Relaxed crystal structures

Bi2O2S (Cmce), relaxed in r2SCAN+rVV10:
{"group": "Cmce", "cell": {"a": 5.413, "b": 5.446, "c": 11.922}, "sites": [["Bi", "8f", 0, 0.0445, 0.3566], ["O", "8e", 0.25, 0.2806, 0.25], ["S", "4a", 0, 0, 0]]}

BiAsTe2Se (R3m), relaxed in r2SCAN+rVV10:
{"group": "R3m", "cell": {"a": 4.138, "c": 29.895}, "sites": [["Bi", "3a", 0, 0, 0.4063], ["As", "3a", 0, 0, 0.6063], ["Te", "3a", 0, 0, 0.0014], ["Te", "3a", 0, 0, 0.2219], ["Se", "3a", 0, 0, 0.7926]]}

BiAsTeSe2 (P3m1), relaxed in r2SCAN+D4:
{"group": "P3m1", "cell": {"a": 4.042, "c": 10.001}, "sites": [["Bi", "1b", "1/3", "2/3", 0.194], ["As", "1c", "2/3", "1/3", 0.8311], ["Se", "1a", 0, 0, -0.0003], ["Te", "1b", "1/3", "2/3", 0.6747], ["Se", "1c", "2/3", "1/3", 0.3565]]}

BiAsTe2S (P3m1), relaxed in r2SCAN+D4:
{"group": "P3m1", "cell": {"a": 4.092, "c": 10.07}, "sites": [["Bi", "1b", "1/3", "2/3", 0.218], ["As", "1c", "2/3", "1/3", 0.8173], ["Te", "1a", 0, 0, 0.0026], ["Te", "1b", "1/3", "2/3", 0.6639], ["S", "1c", "2/3", "1/3", 0.3579]]}

Bi3AsTe3Se3 (P3m1), relaxed in r2SCAN+D4:
{"group": "P3m1", "cell": {"a": 4.181, "c": 20.51}, "sites": [["Te", "1b", "1/3", "2/3", 0], ["As", "1c", "2/3", "1/3", 0.0738], ["Te", "1a", 0, 0, 0.162], ["Bi", "1b", "1/3", "2/3", 0.267], ["Se", "1c", "2/3", "1/3", 0.3421], ["Se", "1b", "1/3", "2/3", 0.4883], ["Bi", "1c", "2/3", "1/3", 0.5624], ["Te", "1a", 0, 0, 0.6676], ["Bi", "1b", "1/3", "2/3", 0.7717], ["Se", "1c", "2/3", "1/3", 0.8465]]}
